Relaxed crystal structures

MnN4H8Cl2 (C2/m), relaxed in r2SCAN+rVV10:
{"group": "C2/m", "cell": {"a": 8.927, "b": 7.961, "c": 4.25, "beta": 107.17}, "sites": [["Mn", "2a", 0, 0, 0], ["N", "8j", 0.0518, 0.1982, 0.398], ["H", "8j", 0.0531, 0.3151, 0.2994], ["H", "8j", 0.1607, 0.1749, 0.5547], ["Cl", "4i", 0.2896, 0, 0.0265]]}

Mn(NH2)2 (Ibam), relaxed in r2SCAN+rVV10:
{"group": "Ibam", "cell": {"a": 9.933, "b": 4.734, "c": 5.367}, "sites": [["Mn", "4a", 0, 0, 0.25], ["N", "8j", 0.1133, 0.2316, 0], ["H", "8j", 0.2142, 0.1961, 0], ["H", "8j", 0.1022, 0.4451, 0]]}

Mn(NH3)H2 (C2/m), relaxed in r2SCAN+rVV10:
{"group": "C2/m", "cell": {"a": 8.229, "b": 6.791, "c": 5.165, "beta": 92.39}, "sites": [["N", "4i", 0.1779, 0, 0.2491], ["H", "4g", 0, 0.3259, 0], ["H", "4h", 0, 0.3264, 0.5], ["H", "4i", 0.142, 0, 0.435], ["H", "8j", 0.1244, 0.1217, 0.1649], ["Mn", "4i", 0.436, 0, 0.2473]]}

Mn(NH3)2S (Imm2), relaxed in r2SCAN+rVV10:
{"group": "Imm2", "cell": {"a": 3.972, "b": 9.957, "c": 5.205}, "sites": [["Mn", "2a", 0, 0, 0], ["S", "2b", 0.5, 0, 0.7573], ["N", "4d", 0, 0.1514, 0.3018], ["H", "4d", 0, 0.2529, 0.2681], ["H", "8e", 0.2017, 0.1315, 0.4186]]}

Mn2(NH3)S2 (P21/m), relaxed in r2SCAN+rVV10:
{"group": "P2_1/m", "cell": {"a": 9.461, "b": 3.995, "c": 6.013, "beta": 98.57}, "sites": [["Mn", "2e", 0.2237, 0.25, -0.05], ["Mn", "2e", 0.9232, 0.25, 1.3602], ["S", "2e", 0.0297, 0.75, 0.2403], ["S", "2e", 0.6853, 0.25, 0.2053], ["N", "2e", 0.336, 0.25, 0.287], ["H", "2e", 0.4432, 0.25, 0.2761], ["H", "4f", 0.3175, 0.4517, 0.3827]]}

Mn3(NH3)Se3 (P21/m), relaxed in r2SCAN+rVV10:
{"group": "P2_1/m", "cell": {"a": 15.686, "b": 4.202, "c": 5.423, "beta": 87.26}, "sites": [["Mn", "2e", 0.3362, 0.25, -0.0004], ["Mn", "2e", 0.0662, 0.25, -0.0081], ["Mn", "2e", 0.7986, 0.25, 1.019], ["Se", "2e", 0.1962, 0.25, 0.2463], ["Se", "2e", 0.9314, 0.25, 0.2661], ["Se", "2e", 0.6562, 0.25, 0.2506], ["N", "2e", 0.4282, 0.25, 0.2778], ["H", "2e", 0.4918, 0.25, 0.2259], ["H", "4f", 0.4168, 0.4419, 0.3907]]}

Mn3(NH3)S3 (P21/m), relaxed in r2SCAN+rVV10:
{"group": "P2_1/m", "cell": {"a": 19.894, "b": 3.679, "c": 3.639, "beta": 88.67}, "sites": [["Mn", "2e", 0.3168, 0.25, 0.1669], ["Mn", "2e", 0.0627, 0.25, 1.2319], ["Mn", "2e", 0.8037, 0.25, 0.2692], ["S", "2e", 0.1919, 0.25, 0.2268], ["S", "2e", 0.9347, 0.25, 0.2643], ["S", "2e", 0.6757, 0.25, 0.3073], ["N", "2e", 0.4319, 0.25, 0.2538], ["H", "2e", 0.4685, 0.25, 0.0551], ["H", "4f", 0.4357, 0.4723, 0.418]]}

Mn5(NH3)2Se5 (Imm2), relaxed in r2SCAN+rVV10:
{"group": "Imm2", "cell": {"a": 4.193, "b": 27.043, "c": 5.501}, "sites": [["Mn", "2a", 0, 0, 0], ["Mn", "4d", 0.5, 0.0777, 0.0047], ["Mn", "4d", 0, 0.1565, 0.042], ["Se", "2b", 0.5, 0, 0.7463], ["Se", "4d", 0, 0.0754, 0.2671], ["Se", "4d", 0.5, 0.16, 0.7945], ["N", "4d", 0, 0.2075, 0.339], ["H", "4d", 0, 0.2448, 0.3105], ["H", "8e", 0.1918, 0.1996, 0.4474]]}

Mn2(NH3)S2 (P21/m), relaxed in r2SCAN:
{"group": "P2_1/m", "cell": {"a": 9.66, "b": 4.06, "c": 6.218, "beta": 98.44}, "sites": [["Mn", "2e", 0.2362, 0.25, 0.9027], ["Mn", "2e", 0.9219, 0.25, 0.3698], ["S", "2e", 0.0156, 0.75, 0.2434], ["S", "2e", 0.6833, 0.25, 0.2468], ["N", "2e", 0.3237, 0.25, 0.2404], ["H", "2e", 0.4307, 0.25, 0.2547], ["H", "4f", 0.2973, 0.4483, 0.3261]]}
